Relaxed structures from a DFT study of Sb on Si's site at the 30° Shockley partial in Si (Fd-3m)

They can include metastable forms and reference structures, such as a clean host or a free molecule. Learned potentials proposed many of the starting structures, and made any amorphous part.

The defect in the dipole's cell (SbSi575, charge -1), relaxed in r2SCAN:
576
Lattice="20.5541 -18.8822 0.9265 19.5229 18.8822 -0.7957 0 0 15.3992" pbc="T T T"
Si 11.992 9.037 -0.322
Si 27.567 9.82 -0.266
Si 16.499 5.89 -0.153
Si 25.382 6.669 -0.169
Si 25.361 9.018 -0.181
Si 14.232 9.821 -0.209
Si 14.257 12.191 -0.194
Si 16.55 3.533 -0.085
Si 23.222 3.528 -0.064
Si 23.171 5.881 -0.121
Si 18.725 6.668 -0.123
Si 18.707 9.025 -0.141
Si 20.931 9.806 -0.135
Si 20.941 12.162 -0.109
Si 23.161 12.948 -0.133
Si 16.504 12.955 -0.121
Si 16.566 15.312 -0.051
Si 23.199 15.304 -0.07
Si 21.015 2.74 -0.042
Si 18.811 16.106 -0.022
Si 12.381 -0.412 0.139
Si 18.912 -0.398 0.082
Si 14.551 0.39 0.067
Si 21.117 0.386 0.063
Si 12.422 -2.78 0.264
Si 25.736 -2.751 0.262
Si 28.084 -6.659 0.404
Si 10.288 -6.039 0.434
Si 10.285 -3.73 0.434
Si 30.32 -3.437 0.449
Si 30.32 -5.829 0.502
Si 8.047 -6.73 0.553
Si 5.882 -2.772 0.668
Si 32.593 -2.691 0.807
Si 5.964 -0.391 0.842
Si 3.803 0.41 0.931
Si 39.586 -0.41 1.065
Si 37.403 0.393 1.117
Si 32.855 -0.344 1.222
Si 4.07 2.765 1.157
Si 6.337 3.532 1.24
Si 6.379 5.897 1.317
Si 33.119 3.587 1.416
Si 33.131 5.93 1.472
Si 8.627 6.652 1.517
Si 30.899 2.886 1.649
Si 10.876 9.848 1.576
Si 9.19 -0.625 1.714
Si 10.951 2.696 1.679
Si 13.136 5.883 1.678
Si 28.676 6.761 1.651
Si 15.357 9.034 1.729
Si 28.675 9.086 1.652
Si 13.174 3.519 1.761
Si 26.54 3.544 1.806
Si 19.841 5.882 1.812
Si 26.494 5.9 1.752
Si 15.367 6.672 1.755
Si 22.059 6.663 1.805
Si 22.037 9.016 1.789
Si 17.591 9.81 1.781
Si 24.253 9.798 1.754
Si 24.254 12.147 1.775
Si 17.61 12.168 1.806
Si 19.841 12.952 1.825
Si 17.677 2.745 1.865
Si 24.338 2.748 1.868
Si 19.894 3.527 1.873
Si 19.896 15.309 1.895
Si 22.122 16.105 1.88
Si 15.596 -0.4 2.041
Si 22.231 -0.403 2.003
Si 28.83 -0.376 1.96
Si 11.248 0.369 2.035
Si 17.8 0.392 2.005
Si 24.419 0.393 1.99
Si 17.973 -16.119 2.088
Si 20.196 -15.321 2.073
Si 20.242 -12.964 2.147
Si 20.169 -3.539 2.116
Si 15.724 -2.754 2.128
Si 22.384 -2.756 2.125
Si 15.818 -12.166 2.199
Si 22.47 -12.179 2.165
Si 15.818 -9.816 2.227
Si 22.485 -9.82 2.195
Si 18.033 -9.031 2.191
Si 24.717 -9.04 2.243
Si 18.01 -6.678 2.179
Si 24.705 -6.678 2.223
Si 13.569 -5.906 2.242
Si 20.226 -5.894 2.171
Si 13.526 -3.553 2.192
Si 26.894 -3.525 2.224
Si 30.904 0.617 2.243
Si 26.936 -5.888 2.302
Si 9.172 -2.885 2.326
Si 29.119 -2.703 2.308
Si 29.201 -9.848 2.401
Si 11.385 -9.064 2.351
Si 11.375 -6.727 2.372
Si 31.45 -6.651 2.459
Si 6.942 -5.957 2.499
Si 6.963 -3.618 2.543
Si 33.7 -5.891 2.648
Si 33.743 -3.524 2.714
Si 7.263 0.365 2.695
Si 36.019 -2.772 2.805
Si 2.747 -0.409 2.852
Si 0.566 0.398 2.901
Si 36.315 -0.42 3.024
Si 34.146 0.371 3.089
Si 7.48 2.707 3.148
Si 34.202 2.751 3.296
Si 32.028 6.707 3.419
Si 9.749 3.436 3.535
Si 9.754 5.828 3.476
Si 11.993 9.035 3.529
Si 29.8 3.714 3.556
Si 29.786 6.024 3.557
Si 11.988 6.654 3.576
Si 14.232 9.818 3.642
Si 27.572 9.83 3.601
Si 14.317 2.739 3.728
Si 27.658 2.769 3.727
Si 16.493 5.887 3.699
Si 23.176 5.884 3.732
Si 18.72 6.667 3.729
Si 25.386 6.675 3.685
Si 18.706 9.024 3.71
Si 25.364 9.025 3.671
Si 20.931 9.807 3.717
Si 14.255 12.187 3.659
Si 20.946 12.165 3.741
Si 23.169 12.95 3.717
Si 16.499 12.955 3.732
Si 21.02 2.743 3.809
Si 16.542 3.529 3.768
Si 23.228 3.531 3.79
Si 16.555 15.313 3.805
Si 23.22 15.308 3.779
Si 18.797 16.106 3.831
Si 18.938 -0.397 3.93
Si 25.528 -0.395 3.93
Si 14.439 0.388 3.949
Si 21.135 0.389 3.92
Si 27.708 0.401 3.865
Si 21.286 -16.115 3.989
Si 16.885 -15.321 4.036
Si 23.525 -15.32 4.017
Si 19.049 -2.751 4.03
Si 12.227 -0.428 4.046
Si 16.916 -12.964 4.106
Si 23.579 -12.961 4.092
Si 19.136 -12.175 4.08
Si 19.144 -9.819 4.112
Si 21.367 -9.034 4.117
Si 21.347 -6.678 4.104
Si 16.899 -5.895 4.105
Si 23.573 -5.897 4.133
Si 16.844 -3.542 4.053
Si 23.521 -3.54 4.07
Si 12.416 -2.774 4.123
Si 25.741 -2.744 4.113
Si 25.82 -12.185 4.159
Si 12.507 -9.842 4.242
Si 25.844 -9.817 4.182
Si 14.711 -9.034 4.162
Si 14.69 -6.684 4.155
Si 28.084 -9.035 4.298
Si 28.092 -6.655 4.252
Si 10.244 -5.914 4.293
Si 30.331 -5.833 4.348
Si 10.226 -3.554 4.299
Si 30.345 -3.445 4.289
Si 8.04 -6.712 4.415
Si 5.923 -2.793 4.513
Si 32.636 -2.728 4.641
Si 6.143 -0.431 4.635
Si 3.938 0.391 4.743
Si 30.942 0.617 4.705
Si 39.531 -0.409 4.935
Si 33.007 -0.396 4.978
Si 37.349 0.392 4.993
Si 4.088 2.756 4.999
Si 6.349 3.522 5.074
Si 33.138 3.604 5.244
Si 6.387 5.89 5.158
Si 33.139 5.941 5.32
Si 30.936 2.863 5.385
Si 8.632 6.65 5.362
Si 10.875 9.848 5.427
Si 10.923 2.682 5.545
Si 13.126 5.874 5.533
Si 28.697 6.723 5.518
Si 28.685 9.058 5.509
Si 13.158 3.505 5.616
Si 26.501 5.894 5.603
Si 15.36 6.666 5.607
Si 15.354 9.03 5.581
Si 22.035 9.016 5.64
Si 17.588 9.808 5.631
Si 24.252 9.796 5.606
Si 24.25 12.145 5.632
Si 29.004 -0.347 5.716
Si 17.681 2.747 5.712
Si 24.347 2.744 5.719
Si 19.896 3.529 5.721
Si 26.548 3.541 5.654
Si 19.842 5.883 5.662
Si 22.059 6.664 5.655
Si 17.609 12.168 5.656
Si 19.841 12.953 5.673
Si 19.897 15.311 5.74
Si 22.126 16.108 5.721
Si 17.817 0.393 5.833
Si 17.965 -16.12 5.944
Si 20.189 -15.319 5.927
Si 15.625 -0.401 5.85
Si 22.247 -0.401 5.862
Si 24.446 0.39 5.851
Si 20.238 -12.962 5.999
Si 15.825 -12.16 6.046
Si 22.467 -12.173 6.017
Si 22.487 -9.813 6.045
Si 18.036 -9.028 6.042
Si 18.011 -6.676 6.033
Si 20.228 -5.892 6.022
Si 13.532 -3.559 6.041
Si 20.172 -3.537 5.967
Si 15.727 -2.756 5.971
Si 22.387 -2.754 5.975
Si 11.092 0.349 5.986
Si 15.821 -9.812 6.077
Si 24.721 -9.031 6.094
Si 24.716 -6.667 6.072
Si 13.574 -5.912 6.085
Si 26.95 -5.872 6.147
Si 26.922 -3.504 6.068
Si 29.16 -2.682 6.141
Si 29.202 -9.849 6.249
Si 11.386 -9.072 6.172
Si 11.377 -6.735 6.171
Si 31.447 -6.651 6.314
Si 9.146 -2.875 6.306
Si 6.935 -5.956 6.364
Si 6.945 -3.62 6.428
Si 33.697 -5.898 6.504
Si 33.739 -3.535 6.58
Si 7.101 0.395 6.648
Si 36.004 -2.767 6.661
Si 2.787 -0.405 6.653
Si 0.594 0.396 6.716
Si 36.212 -0.405 6.89
Si 34.026 0.412 6.947
Si 9.148 -0.622 6.962
Si 7.452 2.726 7.019
Si 34.174 2.771 7.147
Si 9.747 5.834 7.33
Si 32.027 6.713 7.267
Si 9.734 3.445 7.392
Si 29.87 3.543 7.395
Si 29.829 5.899 7.393
Si 11.984 6.656 7.428
Si 11.991 9.037 7.38
Si 27.571 9.813 7.445
Si 16.497 5.892 7.549
Si 25.386 6.665 7.533
Si 25.363 9.014 7.52
Si 14.232 9.817 7.494
Si 14.255 12.185 7.512
Si 14.329 2.738 7.575
Si 27.678 2.757 7.566
Si 16.548 3.535 7.617
Si 23.228 3.527 7.636
Si 23.174 5.88 7.581
Si 18.723 6.669 7.579
Si 18.705 9.026 7.561
Si 20.929 9.807 7.567
Si 20.939 12.164 7.593
Si 23.159 12.949 7.569
Si 16.499 12.959 7.581
Si 23.197 15.305 7.632
Si 25.65 -0.388 7.745
Si 27.874 0.409 7.669
Si 21.019 2.739 7.658
Si 16.555 15.319 7.655
Si 18.801 16.109 7.678
Si 21.291 -16.117 7.834
Si 12.378 -0.412 7.841
Si 18.913 -0.398 7.784
Si 14.547 0.39 7.77
Si 21.119 0.385 7.767
Si 16.869 -15.322 7.887
Si 23.531 -15.323 7.858
Si 23.582 -12.964 7.936
Si 19.132 -12.176 7.932
Si 16.837 -3.54 7.905
Si 23.533 -3.532 7.914
Si 19.044 -2.752 7.88
Si 16.911 -12.965 7.957
Si 25.824 -12.191 8.003
Si 19.145 -9.819 7.962
Si 25.846 -9.821 8.029
Si 14.705 -9.038 8.013
Si 21.369 -9.032 7.967
Si 14.681 -6.688 8.007
Si 21.354 -6.674 7.952
Si 16.89 -5.894 7.956
Si 23.58 -5.891 7.98
Si 12.422 -2.781 7.966
Si 25.758 -2.74 7.955
Si 12.492 -9.825 8.092
Si 28.084 -9.035 8.146
Si 28.091 -6.654 8.101
Si 10.288 -6.04 8.136
Si 10.285 -3.731 8.136
Si 30.339 -3.435 8.143
Si 30.325 -5.826 8.2
Si 8.05 -6.735 8.26
Si 5.879 -2.77 8.371
Si 32.616 -2.714 8.495
Si 5.961 -0.39 8.544
Si 3.8 0.411 8.633
Si 32.854 -0.368 8.811
Si 39.552 -0.406 8.761
Si 37.357 0.39 8.815
Si 4.068 2.766 8.858
Si 6.335 3.532 8.94
Si 6.378 5.897 9.016
Si 33.107 3.598 9.107
Si 33.131 5.934 9.167
Si 8.627 6.653 9.216
Si 30.934 2.779 9.33
Si 28.712 6.692 9.331
Si 28.692 9.035 9.342
Si 10.873 9.852 9.278
Si 9.19 -0.626 9.416
Si 10.951 2.696 9.379
Si 13.135 5.884 9.379
Si 26.509 5.886 9.446
Si 15.355 9.036 9.434
Si 13.173 3.52 9.462
Si 26.555 3.532 9.493
Si 19.842 5.881 9.512
Si 15.365 6.673 9.458
Si 22.06 6.663 9.504
Si 22.037 9.016 9.488
Si 17.589 9.812 9.481
Si 24.254 9.796 9.453
Si 24.255 12.146 9.475
Si 17.606 12.171 9.507
Si 19.837 12.954 9.526
Si 17.678 2.744 9.563
Si 24.354 2.74 9.559
Si 19.896 3.526 9.57
Si 19.89 15.311 9.594
Si 22.116 16.107 9.579
Si 15.595 -0.401 9.742
Si 22.274 -0.402 9.683
Si 28.949 -0.348 9.652
Si 11.247 0.369 9.737
Si 17.799 0.391 9.704
Si 24.482 0.385 9.651
Si 17.959 -16.121 9.79
Si 20.186 -15.323 9.773
Si 20.238 -12.966 9.847
Si 20.175 -3.537 9.812
Si 15.723 -2.756 9.828
Si 22.391 -2.755 9.818
Si 15.818 -12.167 9.898
Si 22.467 -12.179 9.864
Si 15.819 -9.817 9.926
Si 22.486 -9.819 9.894
Si 18.034 -9.031 9.889
Si 24.718 -9.037 9.942
Si 18.013 -6.677 9.878
Si 24.71 -6.675 9.921
Si 13.569 -5.911 9.942
Si 20.229 -5.892 9.868
Si 13.526 -3.557 9.892
Si 26.91 -3.516 9.915
Si 11.387 -9.074 10.049
Si 26.941 -5.881 9.998
Si 9.172 -2.886 10.027
Si 29.132 -2.686 9.995
Si 31.06 0.552 9.953
Si 29.2 -9.846 10.1
Si 11.375 -6.735 10.071
Si 31.445 -6.646 10.163
Si 6.942 -5.956 10.199
Si 6.963 -3.618 10.244
Si 33.695 -5.891 10.353
Si 33.736 -3.524 10.42
Si 7.263 0.367 10.395
Si 36.006 -2.758 10.511
Si 2.733 -0.407 10.549
Si 0.547 0.398 10.595
Si 36.251 -0.399 10.733
Si 34.054 0.4 10.724
Si 7.48 2.708 10.848
Si 34.167 2.763 10.99
Si 32.026 6.693 11.12
Si 9.749 3.437 11.235
Si 29.811 3.62 11.222
Si 9.753 5.829 11.175
Si 11.991 9.038 11.23
Si 29.8 5.952 11.26
Si 11.988 6.656 11.277
Si 14.229 9.825 11.346
Si 27.58 9.811 11.283
Si 14.317 2.738 11.428
Si 27.649 2.76 11.429
Si 16.493 5.886 11.399
Si 23.181 5.88 11.426
Si 18.72 6.667 11.428
Si 25.394 6.668 11.376
Si 18.706 9.024 11.408
Si 25.368 9.019 11.366
Si 20.93 9.807 11.415
Si 14.249 12.195 11.366
Si 20.946 12.165 11.439
Si 16.495 12.96 11.432
Si 23.169 12.95 11.415
Si 27.74 0.404 11.513
Si 21.026 2.74 11.504
Si 16.543 3.528 11.467
Si 23.235 3.525 11.48
Si 16.55 15.318 11.503
Si 23.219 15.308 11.476
Si 18.792 16.108 11.532
Si 18.951 -0.398 11.62
Si 25.556 -0.399 11.614
Si 14.439 0.387 11.648
Si 21.154 0.387 11.6
Si 21.279 -16.116 11.689
Si 16.863 -15.328 11.74
Si 23.52 -15.321 11.716
Si 19.052 -2.752 11.727
Si 12.228 -0.43 11.745
Si 16.909 -12.97 11.807
Si 23.576 -12.962 11.792
Si 19.129 -12.179 11.781
Si 19.141 -9.822 11.811
Si 21.364 -9.037 11.816
Si 21.346 -6.679 11.801
Si 16.898 -5.898 11.804
Si 23.571 -5.899 11.829
Si 16.845 -3.544 11.752
Si 23.52 -3.542 11.764
Si 12.416 -2.776 11.822
Si 25.741 -2.751 11.802
Si 25.818 -12.186 11.858
Si 12.504 -9.854 11.943
Si 25.842 -9.819 11.881
Si 14.708 -9.041 11.862
Si 14.689 -6.69 11.854
Si 28.081 -9.035 11.997
Si 28.086 -6.656 11.952
Si 10.245 -5.919 11.991
Si 10.226 -3.558 11.998
Si 30.325 -3.434 11.986
Si 8.045 -6.726 12.105
Si 30.321 -5.825 12.051
Si 5.922 -2.791 12.211
Si 32.601 -2.715 12.333
Si 6.14 -0.429 12.332
Si 3.934 0.392 12.438
Si 32.937 -0.381 12.632
Si 39.517 -0.407 12.633
Si 37.33 0.393 12.687
Si 4.087 2.757 12.697
Si 6.349 3.522 12.773
Si 6.387 5.891 12.857
Si 33.132 3.601 12.964
Si 33.136 5.94 13.027
Si 8.632 6.652 13.061
Si 10.875 9.854 13.127
Si 10.924 2.682 13.243
Si 30.898 2.971 13.168
Si 13.127 5.873 13.231
Si 28.695 6.716 13.2
Si 28.684 9.053 13.197
Si 13.159 3.505 13.315
Si 26.499 5.894 13.302
Si 15.36 6.666 13.307
Si 22.061 6.662 13.349
Si 15.354 9.03 13.279
Si 22.037 9.015 13.335
Si 17.589 9.808 13.329
Si 24.253 9.795 13.3
Si 24.251 12.143 13.328
Si 17.683 2.745 13.409
Si 24.339 2.743 13.418
Si 19.899 3.527 13.417
Si 26.537 3.541 13.354
Si 19.844 5.881 13.358
Si 17.611 12.168 13.352
Si 19.842 12.953 13.371
Si 19.899 15.311 13.436
Si 22.128 16.108 13.419
Si 15.63 -0.402 13.546
Si 28.723 -0.427 13.492
Si 17.825 0.392 13.525
Si 24.442 0.388 13.531
Si 17.954 -16.121 13.644
Si 20.181 -15.322 13.627
Si 22.245 -0.403 13.552
Si 20.233 -12.966 13.698
Si 15.822 -12.161 13.75
Si 22.461 -12.179 13.716
Si 22.48 -9.821 13.745
Si 18.035 -9.03 13.741
Si 18.011 -6.677 13.732
Si 20.227 -5.893 13.721
Si 13.533 -3.56 13.739
Si 20.171 -3.539 13.665
Si 15.729 -2.757 13.669
Si 22.386 -2.756 13.671
Si 11.093 0.349 13.685
Si 15.82 -9.813 13.779
Si 24.712 -9.043 13.794
Si 24.698 -6.684 13.772
Si 13.574 -5.913 13.783
Si 26.928 -5.9 13.85
Si 26.881 -3.541 13.768
Si 29.104 -2.731 13.848
Si 29.202 -9.846 13.949
Si 11.387 -9.076 13.871
Si 11.378 -6.739 13.87
Si 31.445 -6.643 14.013
Si 9.146 -2.876 14.003
Sb 30.987 0.565 13.976
Si 6.937 -5.96 14.053
Si 6.946 -3.623 14.122
Si 33.69 -5.871 14.207
Si 33.724 -3.495 14.277
Si 2.789 -0.405 14.349
Si 7.101 0.395 14.345
Si 36.007 -2.764 14.365
Si 0.597 0.397 14.408
Si 36.249 -0.41 14.614
Si 9.148 -0.623 14.657
Si 34.053 0.367 14.671
Si 7.452 2.726 14.717
Si 34.172 2.742 14.856
Si 9.747 5.835 15.029
Si 32.022 6.717 14.975
Si 9.735 3.446 15.09
Si 29.807 3.661 15.137
Si 29.792 5.989 15.13
Si 11.985 6.656 15.126
Si 14.331 2.737 15.273
Si 27.648 2.764 15.277
Si 27.707 0.402 15.421
Si 21.292 -16.117 15.531
Si 25.529 -0.4 15.489
Si 16.862 -15.328 15.592
Si 23.532 -15.324 15.556
Si 23.581 -12.965 15.635
Si 19.129 -12.18 15.633
Si 16.838 -3.539 15.604
Si 23.516 -3.543 15.619
Si 19.045 -2.752 15.579
Si 16.908 -12.969 15.659
Si 25.824 -12.193 15.703
Si 19.141 -9.823 15.662
Si 25.843 -9.824 15.729
Si 14.706 -9.034 15.714
Si 21.364 -9.037 15.667
Si 14.681 -6.685 15.707
Si 21.346 -6.68 15.653
Si 16.891 -5.893 15.656
Si 23.57 -5.9 15.682
Si 12.493 -9.821 15.796
Si 28.082 -9.039 15.847
